Relaxed structures from a DFT study of an adlayer of ScCp on Al/Sc-terminated Al3Sc(111)

They can include metastable forms and reference structures, such as a clean host or a free molecule. Learned potentials proposed many of the starting structures, and made any amorphous part.

A slab (Al84C10H10Sc30), relaxed in rev-vdW-DF2 with the first 56 atoms held:
134
Lattice="15.3199 0 0 -7.66 13.2674 0 0 0 27.5" pbc="T T F"
Sc 0 0 6
Al 7.66 0 6
Al 2.736 0.948 6
Al 10.396 0.948 6
Sc 5.471 1.895 6
Al 13.131 1.895 6
Al 0.547 2.843 6
Al 8.207 2.843 6
Al 3.283 3.791 6
Sc 10.943 3.791 6
Al -1.641 4.738 6
Al 6.019 4.738 6
Sc 1.094 5.686 6
Al 8.754 5.686 6
Al -3.83 6.634 6
Al 3.83 6.634 6
Al -1.094 7.581 6
Sc 6.566 7.581 6
Al 1.641 8.529 6
Al 9.301 8.529 6
Sc -3.283 9.477 6
Al 4.377 9.477 6
Al -0.547 10.424 6
Al 7.113 10.424 6
Al -5.471 11.372 6
Sc 2.189 11.372 6
Al -2.736 12.32 6
Al 4.924 12.32 6
Al 6.019 0.316 8.364
Al 13.678 0.316 8.364
Al 1.094 1.264 8.364
Sc 8.754 1.264 8.364
Al 3.83 2.211 8.364
Al 11.49 2.211 8.364
Sc -1.094 3.159 8.364
Al 6.566 3.159 8.364
Al 1.641 4.107 8.364
Al 9.301 4.107 8.364
Sc 4.377 5.054 8.364
Al 12.037 5.054 8.364
Al -0.547 6.002 8.364
Al 7.113 6.002 8.364
Al 2.189 6.95 8.364
Sc 9.848 6.95 8.364
Al -2.736 7.897 8.364
Al 4.924 7.897 8.364
Sc 0 8.845 8.364
Al 7.66 8.845 8.364
Al -4.924 9.793 8.364
Al 2.736 9.793 8.364
Al -2.189 10.74 8.364
Sc 5.471 10.74 8.364
Al 0.547 11.688 8.364
Al 8.207 11.688 8.364
Sc -4.377 12.636 8.364
Al 3.283 12.636 8.364
Sc 12.027 0.638 10.708
Sc 2.192 2.549 10.712
Sc 7.663 4.424 10.716
Sc -2.181 6.302 10.717
Sc 3.273 8.213 10.716
Sc -1.078 12.007 10.698
Al 4.367 0.628 10.759
Al -0.555 1.59 10.798
Al 7.134 1.588 10.78
Al 9.823 2.502 10.782
Al 4.927 3.505 10.792
Al 12.623 3.462 10.784
Al -0.02 4.397 10.783
Al 2.771 5.373 10.783
Al 10.389 5.397 10.779
Al 5.458 6.302 10.797
Al 0.534 7.292 10.777
Al 8.235 7.253 10.785
Al -4.375 8.19 10.79
Al -1.625 9.148 10.795
Al 6.003 9.173 10.769
Al 1.07 10.079 10.778
Sc 8.764 10.113 10.754
Al -3.811 11.069 10.757
Al 3.862 11.052 10.778
Al 6.549 12.005 10.772
Al -6.002 12.969 10.759
Al 1.634 12.982 10.765
Al 2.697 1.074 13.144
Sc 5.449 1.865 13.14
Sc 10.948 3.778 13.068
Sc 1.091 5.69 13.072
Sc 6.579 7.598 13.111
Sc -3.317 9.499 13.149
Al 6.937 10.435 13.105
Sc 2.181 11.371 13.061
Al -5.339 11.495 13.074
Al -2.629 12.295 13.099
Al 7.715 0.025 13.177
Al 3.298 3.844 13.234
Al 9.339 8.402 13.179
Al -0.529 10.389 13.243
Al 4.883 12.326 13.215
Sc 7.691 13.21 13.157
Al 10.385 0.957 13.263
Al 13.146 1.891 13.271
Al 8.206 2.825 13.264
Al 0.514 2.851 13.27
Al -1.635 4.71 13.257
Al 6.005 4.736 13.279
Al 8.764 5.661 13.263
Al 3.839 6.625 13.267
Al 11.499 6.611 13.258
Al -1.09 7.598 13.266
Al 1.618 8.53 13.259
Al 4.335 9.481 13.256
Sc 8.72 10.331 15.224
Sc -4.161 12.884 15.421
H 5.905 1.903 15.488
H 6.697 12.793 15.859
C 5.322 1.191 16.093
H -1.05 12.625 16.055
C 7.353 12.091 16.378
C -1.911 13.152 16.46
H 1.521 0.046 16.684
H 3.636 2.461 16.832
H 5.998 10.358 16.762
C -6.617 12.329 16.759
C 4.183 1.521 16.876
C 6.973 10.825 16.887
C -2.8 12.666 17.449
C -6.163 11.206 17.512
C 8.087 10.275 17.578
C 3.897 0.417 17.715
H -2.733 11.697 17.941
H -5.192 11.094 17.989
H 8.114 9.312 18.086
H 3.097 0.364 18.449

A slab (Al84C10H10Sc30), relaxed in rev-vdW-DF2 with the first 56 atoms held:
134
Lattice="15.3199 0 0 -7.66 13.2674 0 0 0 27.5" pbc="T T F"
Sc 0 0 6
Al 7.66 0 6
Al 2.736 0.948 6
Al 10.396 0.948 6
Sc 5.471 1.895 6
Al 13.131 1.895 6
Al 0.547 2.843 6
Al 8.207 2.843 6
Al 3.283 3.791 6
Sc 10.943 3.791 6
Al -1.641 4.738 6
Al 6.019 4.738 6
Sc 1.094 5.686 6
Al 8.754 5.686 6
Al -3.83 6.634 6
Al 3.83 6.634 6
Al -1.094 7.581 6
Sc 6.566 7.581 6
Al 1.641 8.529 6
Al 9.301 8.529 6
Sc -3.283 9.477 6
Al 4.377 9.477 6
Al -0.547 10.424 6
Al 7.113 10.424 6
Al -5.471 11.372 6
Sc 2.189 11.372 6
Al -2.736 12.32 6
Al 4.924 12.32 6
Al 6.019 0.316 8.364
Al 13.678 0.316 8.364
Al 1.094 1.264 8.364
Sc 8.754 1.264 8.364
Al 3.83 2.211 8.364
Al 11.49 2.211 8.364
Sc -1.094 3.159 8.364
Al 6.566 3.159 8.364
Al 1.641 4.107 8.364
Al 9.301 4.107 8.364
Sc 4.377 5.054 8.364
Al 12.037 5.054 8.364
Al -0.547 6.002 8.364
Al 7.113 6.002 8.364
Al 2.189 6.95 8.364
Sc 9.848 6.95 8.364
Al -2.736 7.897 8.364
Al 4.924 7.897 8.364
Sc 0 8.845 8.364
Al 7.66 8.845 8.364
Al -4.924 9.793 8.364
Al 2.736 9.793 8.364
Al -2.189 10.74 8.364
Sc 5.471 10.74 8.364
Al 0.547 11.688 8.364
Al 8.207 11.688 8.364
Sc -4.377 12.636 8.364
Al 3.283 12.636 8.364
Sc 12.027 0.636 10.714
Sc 2.191 2.553 10.701
Sc 7.664 4.421 10.715
Sc -2.182 6.304 10.709
Sc 3.272 8.217 10.719
Sc -1.079 12.008 10.709
Al 4.372 0.623 10.759
Al -0.559 1.592 10.792
Al 7.138 1.585 10.791
Al 9.823 2.5 10.778
Al 4.93 3.502 10.781
Al 12.621 3.461 10.779
Al -0.025 4.4 10.781
Al 2.77 5.379 10.777
Al 10.388 5.395 10.777
Al 5.457 6.303 10.797
Al 0.531 7.297 10.778
Al 8.228 7.253 10.771
Al -4.375 8.195 10.772
Al -1.628 9.152 10.802
Al 6.002 9.181 10.783
Al 1.068 10.083 10.782
Sc 8.758 10.119 10.754
Al -3.816 11.071 10.757
Al 3.862 11.053 10.781
Al 6.544 12.004 10.791
Al -6.005 12.974 10.759
Al 1.634 12.98 10.773
Al 2.692 1.054 13.095
Sc 5.438 1.874 13.141
Sc 10.944 3.773 13.065
Sc 1.086 5.701 13.069
Sc 6.584 7.595 13.112
Al 9.336 8.356 13.108
Sc 2.18 11.373 13.067
Al -5.37 11.526 13.072
Al -2.608 12.303 13.146
Sc -7.633 13.241 13.149
Al 7.698 0.024 13.237
Al 0.512 2.869 13.249
Al 3.292 3.863 13.177
Al 11.501 6.591 13.215
Sc -3.348 9.499 13.158
Al 6.983 10.445 13.179
Al 10.38 0.951 13.261
Al 13.148 1.905 13.263
Al 8.196 2.823 13.274
Al -1.639 4.72 13.255
Al 6.001 4.74 13.271
Al 8.761 5.643 13.258
Al 3.841 6.633 13.267
Al -1.106 7.598 13.273
Al 1.611 8.539 13.259
Al 4.352 9.487 13.261
Al -0.543 10.391 13.265
Al 4.902 12.324 13.261
Sc 8.991 10.107 15.223
Sc -4.172 12.897 15.419
H 5.389 2.348 15.49
H -3.57 8.489 15.829
H 2.762 2.67 16.034
C 4.767 1.67 16.093
C 3.408 1.898 16.448
C -4.366 9.024 16.352
H 9.459 7.409 16.733
C -4.34 10.391 16.746
H -3.442 11.016 16.676
H 6.267 0.195 16.853
C 5.256 0.596 16.885
C 9.768 8.444 16.865
C 3.051 0.951 17.438
C -5.516 10.656 17.51
C 9.054 9.451 17.571
C 4.199 0.152 17.717
H 2.078 0.875 17.92
H -5.776 11.592 17.998
H 8.103 9.322 18.084
H -3.4 12.623 18.455

A slab (Al84C15H15Sc31), relaxed in rev-vdW-DF2 with the first 56 atoms held:
145
Lattice="15.3199 0 0 -7.66 13.2674 0 0 0 27.5" pbc="T T F"
Sc 0 0 6
Al 7.66 0 6
Al 2.736 0.948 6
Al 10.396 0.948 6
Sc 5.471 1.895 6
Al 13.131 1.895 6
Al 0.547 2.843 6
Al 8.207 2.843 6
Al 3.283 3.791 6
Sc 10.943 3.791 6
Al -1.641 4.738 6
Al 6.019 4.738 6
Sc 1.094 5.686 6
Al 8.754 5.686 6
Al -3.83 6.634 6
Al 3.83 6.634 6
Al -1.094 7.581 6
Sc 6.566 7.581 6
Al 1.641 8.529 6
Al 9.301 8.529 6
Sc -3.283 9.477 6
Al 4.377 9.477 6
Al -0.547 10.424 6
Al 7.113 10.424 6
Al -5.471 11.372 6
Sc 2.189 11.372 6
Al -2.736 12.32 6
Al 4.924 12.32 6
Al 6.019 0.316 8.364
Al 13.678 0.316 8.364
Al 1.094 1.264 8.364
Sc 8.754 1.264 8.364
Al 3.83 2.211 8.364
Al 11.49 2.211 8.364
Sc -1.094 3.159 8.364
Al 6.566 3.159 8.364
Al 1.641 4.107 8.364
Al 9.301 4.107 8.364
Sc 4.377 5.054 8.364
Al 12.037 5.054 8.364
Al -0.547 6.002 8.364
Al 7.113 6.002 8.364
Al 2.189 6.95 8.364
Sc 9.848 6.95 8.364
Al -2.736 7.897 8.364
Al 4.924 7.897 8.364
Sc 0 8.845 8.364
Al 7.66 8.845 8.364
Al -4.924 9.793 8.364
Al 2.736 9.793 8.364
Al -2.189 10.74 8.364
Sc 5.471 10.74 8.364
Al 0.547 11.688 8.364
Al 8.207 11.688 8.364
Sc -4.377 12.636 8.364
Al 3.283 12.636 8.364
Sc 12.03 0.635 10.714
Sc 2.191 2.55 10.703
Sc 7.657 4.417 10.71
Sc -2.171 6.307 10.701
Sc 3.272 8.218 10.712
Sc -1.074 12.013 10.697
Al 4.373 0.629 10.754
Al -0.56 1.601 10.795
Al 7.139 1.584 10.79
Al 9.836 2.51 10.796
Al 4.922 3.504 10.791
Al 12.605 3.462 10.788
Al -0.016 4.398 10.78
Al 2.775 5.377 10.783
Al 10.391 5.385 10.762
Al 5.455 6.311 10.801
Al 8.218 7.249 10.76
Al 0.539 7.301 10.778
Al -4.359 8.2 10.765
Al -1.62 9.162 10.795
Al 6.002 9.172 10.771
Al 1.072 10.087 10.78
Sc 8.763 10.108 10.777
Al -3.813 11.065 10.762
Al 3.863 11.054 10.782
Al 6.547 12.007 10.779
Al -6.005 12.965 10.761
Al 1.637 12.993 10.776
Al 2.7 1.059 13.108
Sc 5.443 1.868 13.138
Sc 1.105 5.701 13.071
Al -3.712 6.634 13.115
Sc 6.607 7.615 13.141
Al 9.367 8.37 13.076
Al 6.935 10.471 13.115
Sc 2.185 11.387 13.068
Al -5.397 11.472 13.12
Al -2.624 12.303 13.1
Sc -7.639 13.247 13.144
Al 7.704 0.02 13.226
Al 8.188 2.804 13.245
Al 3.293 3.849 13.228
Sc 10.93 3.843 13.152
Al -1.597 4.709 13.182
Al 8.665 5.59 13.158
Sc -3.329 9.496 13.178
Al 4.335 9.491 13.243
Al -0.528 10.404 13.247
Al 10.386 0.98 13.278
Al 13.138 1.918 13.278
Al 0.524 2.862 13.261
Al 5.982 4.739 13.281
Al 3.849 6.642 13.273
Al -1.06 7.614 13.259
Al 1.628 8.545 13.262
Al 4.891 12.346 13.262
Sc 8.711 9.998 15.208
Sc 9.965 6.653 15.43
Sc -4.174 12.861 15.354
H 11.19 3.558 15.49
H 5.692 1.922 15.819
C 10.957 4.451 16.092
H -2.421 5.568 16.088
H 5.919 8.89 16.273
C 5.027 1.254 16.379
C 11.891 5.451 16.48
H 3.168 2.48 16.604
C 6.883 9.178 16.687
H -1.34 12.726 16.717
C 3.718 1.569 16.833
H 8.882 4.007 16.801
H 7.938 7.222 16.812
C 9.775 4.626 16.862
C 7.989 8.311 16.914
C -2.28 13.245 16.895
C 7.246 10.471 17.133
H 6.613 11.356 17.092
C 11.278 6.258 17.467
C 9.037 9.075 17.505
C 3.254 0.481 17.615
C 8.58 10.414 17.625
C 9.972 5.741 17.713
C -3.375 12.763 17.655
H 9.998 8.701 17.851
H -3.574 7.101 17.973
H 2.286 0.423 18.11
H -6.181 11.239 18.06
H -3.415 11.813 18.185
H 9.261 6.122 18.442

A slab (Al84C15H15Sc31), relaxed in rev-vdW-DF2 with the first 56 atoms held:
145
Lattice="15.3199 0 0 -7.66 13.2674 0 0 0 27.5" pbc="T T F"
Sc 0 0 6
Al 7.66 0 6
Al 2.736 0.948 6
Al 10.396 0.948 6
Sc 5.471 1.895 6
Al 13.131 1.895 6
Al 0.547 2.843 6
Al 8.207 2.843 6
Al 3.283 3.791 6
Sc 10.943 3.791 6
Al -1.641 4.738 6
Al 6.019 4.738 6
Sc 1.094 5.686 6
Al 8.754 5.686 6
Al -3.83 6.634 6
Al 3.83 6.634 6
Al -1.094 7.581 6
Sc 6.566 7.581 6
Al 1.641 8.529 6
Al 9.301 8.529 6
Sc -3.283 9.477 6
Al 4.377 9.477 6
Al -0.547 10.424 6
Al 7.113 10.424 6
Al -5.471 11.372 6
Sc 2.189 11.372 6
Al -2.736 12.32 6
Al 4.924 12.32 6
Al 6.019 0.316 8.364
Al 13.678 0.316 8.364
Al 1.094 1.264 8.364
Sc 8.754 1.264 8.364
Al 3.83 2.211 8.364
Al 11.49 2.211 8.364
Sc -1.094 3.159 8.364
Al 6.566 3.159 8.364
Al 1.641 4.107 8.364
Al 9.301 4.107 8.364
Sc 4.377 5.054 8.364
Al 12.037 5.054 8.364
Al -0.547 6.002 8.364
Al 7.113 6.002 8.364
Al 2.189 6.95 8.364
Sc 9.848 6.95 8.364
Al -2.736 7.897 8.364
Al 4.924 7.897 8.364
Sc 0 8.845 8.364
Al 7.66 8.845 8.364
Al -4.924 9.793 8.364
Al 2.736 9.793 8.364
Al -2.189 10.74 8.364
Sc 5.471 10.74 8.364
Al 0.547 11.688 8.364
Al 8.207 11.688 8.364
Sc -4.377 12.636 8.364
Al 3.283 12.636 8.364
Sc 12.027 0.637 10.709
Sc 2.191 2.547 10.71
Sc 7.656 4.418 10.703
Sc -2.172 6.304 10.707
Sc 3.272 8.216 10.716
Sc -1.078 12.009 10.699
Al 4.366 0.625 10.761
Al -0.559 1.597 10.8
Al 7.133 1.583 10.782
Al 9.831 2.506 10.791
Al 4.921 3.502 10.792
Al 12.612 3.46 10.794
Al -0.017 4.395 10.784
Al 2.772 5.374 10.783
Al 10.393 5.382 10.758
Al 5.454 6.308 10.798
Al 0.538 7.295 10.778
Al 8.216 7.257 10.763
Al -4.365 8.204 10.767
Al -1.623 9.156 10.796
Al 6 9.169 10.772
Al 1.07 10.081 10.78
Sc 8.762 10.114 10.771
Al -3.807 11.066 10.763
Al 3.863 11.052 10.781
Al 6.546 12.008 10.771
Al -6.003 12.97 10.759
Al 1.634 12.987 10.77
Al 2.691 1.077 13.148
Sc 5.44 1.857 13.144
Sc 10.932 3.82 13.122
Al 8.686 5.605 13.127
Sc 1.098 5.693 13.074
Al -3.729 6.613 13.123
Sc 6.597 7.599 13.143
Al 9.321 8.456 13.122
Al 6.926 10.455 13.098
Sc 2.182 11.377 13.065
Al -5.344 11.509 13.07
Al -2.628 12.285 13.112
Al 7.713 0.018 13.183
Al 8.19 2.806 13.24
Al 3.292 3.845 13.23
Al -1.614 4.708 13.237
Sc -3.332 9.484 13.183
Al 4.88 12.339 13.229
Sc -7.636 13.224 13.152
Al 10.384 0.971 13.277
Al 13.135 1.903 13.288
Al 0.516 2.853 13.273
Al 5.982 4.726 13.266
Al 3.844 6.63 13.273
Al -1.068 7.602 13.258
Al 1.624 8.537 13.263
Al 4.336 9.483 13.265
Al -0.531 10.392 13.251
Sc 8.721 10.311 15.212
Sc 9.914 6.769 15.367
Sc -4.163 12.89 15.428
H 5.852 1.974 15.47
H 6.634 12.623 16.026
C 5.279 1.256 16.079
H -1.047 12.723 16.09
H 11.047 3.895 16.179
C 7.348 11.954 16.506
C -1.924 13.237 16.478
H 8.432 4.322 16.698
C 10.624 4.779 16.66
H -6.187 13.26 16.711
C 4.125 1.575 16.847
H 3.555 2.499 16.778
C -6.614 12.255 16.809
H 6.111 10.146 16.932
C 9.25 4.992 16.954
C 7.066 10.661 17.009
H -2.884 6.026 17.074
C 11.359 5.888 17.155
C -6.058 11.142 17.506
C -2.808 12.751 17.47
C 9.134 6.238 17.622
C 8.248 10.154 17.614
C 3.861 0.482 17.706
C 10.44 6.793 17.749
H -5.056 11.072 17.925
H 8.207 6.679 17.983
H -2.719 11.795 17.984
H 8.353 9.19 18.108
H 10.695 7.737 18.227
H 3.056 0.423 18.436

A slab (Al84C15H15Sc31), relaxed in rev-vdW-DF2 with the first 56 atoms held:
145
Lattice="15.3199 0 0 -7.66 13.2674 0 0 0 27.5" pbc="T T F"
Sc 0 0 6
Al 7.66 0 6
Al 2.736 0.948 6
Al 10.396 0.948 6
Sc 5.471 1.895 6
Al 13.131 1.895 6
Al 0.547 2.843 6
Al 8.207 2.843 6
Al 3.283 3.791 6
Sc 10.943 3.791 6
Al -1.641 4.738 6
Al 6.019 4.738 6
Sc 1.094 5.686 6
Al 8.754 5.686 6
Al -3.83 6.634 6
Al 3.83 6.634 6
Al -1.094 7.581 6
Sc 6.566 7.581 6
Al 1.641 8.529 6
Al 9.301 8.529 6
Sc -3.283 9.477 6
Al 4.377 9.477 6
Al -0.547 10.424 6
Al 7.113 10.424 6
Al -5.471 11.372 6
Sc 2.189 11.372 6
Al -2.736 12.32 6
Al 4.924 12.32 6
Al 6.019 0.316 8.364
Al 13.678 0.316 8.364
Al 1.094 1.264 8.364
Sc 8.754 1.264 8.364
Al 3.83 2.211 8.364
Al 11.49 2.211 8.364
Sc -1.094 3.159 8.364
Al 6.566 3.159 8.364
Al 1.641 4.107 8.364
Al 9.301 4.107 8.364
Sc 4.377 5.054 8.364
Al 12.037 5.054 8.364
Al -0.547 6.002 8.364
Al 7.113 6.002 8.364
Al 2.189 6.95 8.364
Sc 9.848 6.95 8.364
Al -2.736 7.897 8.364
Al 4.924 7.897 8.364
Sc 0 8.845 8.364
Al 7.66 8.845 8.364
Al -4.924 9.793 8.364
Al 2.736 9.793 8.364
Al -2.189 10.74 8.364
Sc 5.471 10.74 8.364
Al 0.547 11.688 8.364
Al 8.207 11.688 8.364
Sc -4.377 12.636 8.364
Al 3.283 12.636 8.364
Sc 12.03 0.634 10.714
Sc 2.191 2.549 10.704
Sc 7.656 4.416 10.708
Sc -2.171 6.307 10.701
Sc 3.272 8.218 10.712
Sc -1.074 12.012 10.698
Al 4.372 0.628 10.754
Al -0.56 1.601 10.795
Al 7.139 1.583 10.79
Al 9.836 2.51 10.795
Al 4.922 3.504 10.79
Al 12.605 3.462 10.789
Al -0.016 4.398 10.78
Al 2.774 5.377 10.782
Al 10.391 5.385 10.761
Al 5.455 6.311 10.801
Al 8.218 7.249 10.76
Al 0.539 7.301 10.778
Al -4.358 8.199 10.765
Al -1.621 9.162 10.795
Al 6.002 9.171 10.771
Al 1.072 10.087 10.78
Sc 8.763 10.107 10.777
Al -3.813 11.064 10.762
Al 3.863 11.054 10.782
Al 6.547 12.007 10.779
Al -6.006 12.964 10.761
Al 1.637 12.993 10.776
Al 2.7 1.056 13.109
Sc 5.443 1.869 13.134
Sc 1.105 5.701 13.071
Al -3.711 6.633 13.117
Sc 6.607 7.615 13.142
Al 9.367 8.367 13.076
Al 6.936 10.47 13.114
Sc 2.185 11.387 13.067
Al -5.4 11.469 13.12
Al -2.624 12.303 13.104
Sc -7.639 13.247 13.144
Al 7.702 0.019 13.231
Al 8.186 2.803 13.243
Al 3.294 3.849 13.226
Sc 10.929 3.843 13.152
Al -1.598 4.709 13.184
Al 8.662 5.588 13.151
Sc -3.329 9.496 13.178
Al 4.335 9.491 13.243
Al -0.528 10.403 13.248
Al 10.386 0.979 13.277
Al 13.138 1.917 13.278
Al 0.523 2.861 13.261
Al 5.981 4.738 13.281
Al 3.849 6.642 13.273
Al -1.06 7.614 13.26
Al 1.628 8.544 13.262
Al 4.89 12.346 13.263
Sc 8.708 9.99 15.209
Sc 9.955 6.638 15.426
Sc -4.184 12.851 15.356
H 11.179 3.54 15.478
H 5.709 1.864 15.863
C 10.939 4.43 16.081
H -2.44 5.547 16.105
H 5.903 8.908 16.269
C 5.005 1.232 16.415
H 3.169 2.507 16.527
C 11.868 5.427 16.487
C 6.87 9.185 16.684
C 3.685 1.589 16.8
H 8.856 3.98 16.765
C 9.748 4.599 16.84
H 7.907 7.218 16.804
C 7.966 8.306 16.912
H -1.426 12.68 16.852
C -2.359 13.227 16.974
C 7.246 10.474 17.132
H 6.623 11.366 17.093
C 11.245 6.227 17.473
C 9.022 9.058 17.505
C 3.158 0.532 17.584
C 8.578 10.402 17.626
C 9.935 5.708 17.7
C -3.5 12.791 17.695
H 9.978 8.675 17.853
H 2.166 0.509 18.032
H -3.613 7.065 17.991
H -6.176 11.221 18.064
H -3.586 11.856 18.247
H 9.216 6.084 18.425

A slab (Al84C15H15Sc31), relaxed in rev-vdW-DF2 with the first 56 atoms held:
145
Lattice="15.3199 0 0 -7.66 13.2674 0 0 0 27.5" pbc="T T F"
Sc 0 0 6
Al 7.66 0 6
Al 2.736 0.948 6
Al 10.396 0.948 6
Sc 5.471 1.895 6
Al 13.131 1.895 6
Al 0.547 2.843 6
Al 8.207 2.843 6
Al 3.283 3.791 6
Sc 10.943 3.791 6
Al -1.641 4.738 6
Al 6.019 4.738 6
Sc 1.094 5.686 6
Al 8.754 5.686 6
Al -3.83 6.634 6
Al 3.83 6.634 6
Al -1.094 7.581 6
Sc 6.566 7.581 6
Al 1.641 8.529 6
Al 9.301 8.529 6
Sc -3.283 9.477 6
Al 4.377 9.477 6
Al -0.547 10.424 6
Al 7.113 10.424 6
Al -5.471 11.372 6
Sc 2.189 11.372 6
Al -2.736 12.32 6
Al 4.924 12.32 6
Al 6.019 0.316 8.364
Al 13.678 0.316 8.364
Al 1.094 1.264 8.364
Sc 8.754 1.264 8.364
Al 3.83 2.211 8.364
Al 11.49 2.211 8.364
Sc -1.094 3.159 8.364
Al 6.566 3.159 8.364
Al 1.641 4.107 8.364
Al 9.301 4.107 8.364
Sc 4.377 5.054 8.364
Al 12.037 5.054 8.364
Al -0.547 6.002 8.364
Al 7.113 6.002 8.364
Al 2.189 6.95 8.364
Sc 9.848 6.95 8.364
Al -2.736 7.897 8.364
Al 4.924 7.897 8.364
Sc 0 8.845 8.364
Al 7.66 8.845 8.364
Al -4.924 9.793 8.364
Al 2.736 9.793 8.364
Al -2.189 10.74 8.364
Sc 5.471 10.74 8.364
Al 0.547 11.688 8.364
Al 8.207 11.688 8.364
Sc -4.377 12.636 8.364
Al 3.283 12.636 8.364
Sc 12.028 0.636 10.712
Sc 2.19 2.546 10.709
Sc 7.654 4.415 10.697
Sc -2.169 6.304 10.7
Sc 3.273 8.217 10.716
Sc -1.077 12.01 10.7
Al 4.367 0.624 10.76
Al -0.561 1.599 10.798
Al 7.133 1.582 10.783
Al 9.833 2.507 10.796
Al 4.92 3.5 10.79
Al 12.609 3.461 10.797
Al -0.017 4.395 10.783
Al 2.772 5.375 10.782
Al 10.394 5.378 10.755
Al 5.453 6.308 10.797
Al 0.539 7.298 10.778
Al 8.216 7.254 10.76
Al -4.363 8.202 10.764
Al -1.621 9.158 10.795
Al 6.001 9.172 10.777
Al 1.071 10.083 10.781
Sc 8.763 10.11 10.779
Al -3.808 11.067 10.765
Al 3.863 11.053 10.782
Al 6.547 12.006 10.776
Al -6.003 12.968 10.76
Al 1.635 12.989 10.772
Al 2.688 1.074 13.141
Sc 5.435 1.857 13.144
Sc 10.927 3.832 13.147
Al 8.672 5.597 13.109
Sc 1.1 5.696 13.073
Al -3.715 6.617 13.103
Sc 6.598 7.6 13.142
Al 9.338 8.414 13.118
Al 6.933 10.459 13.121
Sc 2.185 11.38 13.066
Al -5.348 11.512 13.079
Al -2.623 12.286 13.118
Sc -7.637 13.233 13.144
Al 7.713 0.018 13.188
Al 8.184 2.803 13.231
Al 3.29 3.847 13.223
Al -1.608 4.71 13.223
Sc -3.331 9.486 13.178
Al 4.886 12.343 13.242
Al 10.385 0.975 13.281
Al 13.134 1.909 13.29
Al 0.516 2.856 13.27
Al 5.98 4.727 13.263
Al 3.845 6.631 13.272
Al -1.064 7.605 13.257
Al 1.626 8.54 13.264
Al 4.338 9.485 13.265
Al -0.529 10.393 13.251
Sc 8.769 10.231 15.206
H 5.75 2.111 15.45
Sc 9.948 6.662 15.353
Sc -4.152 12.907 15.424
H 11.03 3.629 15.797
C 5.202 1.373 16.059
H -1.034 12.913 16.139
H 6.527 12.179 16.337
C 10.707 4.515 16.355
C 5.717 0.123 16.5
H 8.516 4.149 16.629
H 3.404 2.543 16.697
H -2.696 5.628 16.656
C 7.359 11.599 16.73
C 4.02 1.651 16.8
C 9.393 4.758 16.839
H -6.325 13.11 16.78
C 11.559 5.537 16.855
C -6.629 12.066 16.913
H 6.417 9.625 17.177
C 7.302 10.259 17.183
C -5.863 11.007 17.48
C -2.818 12.885 17.489
C 9.428 5.938 17.623
C 10.77 6.421 17.634
C 8.598 9.886 17.632
C 3.795 0.568 17.682
H -4.823 11.05 17.795
H -2.685 11.951 18.032
H 8.578 6.382 18.14
H 8.877 8.927 18.063
H -4.187 7.304 18.159
H 2.982 0.485 18.399
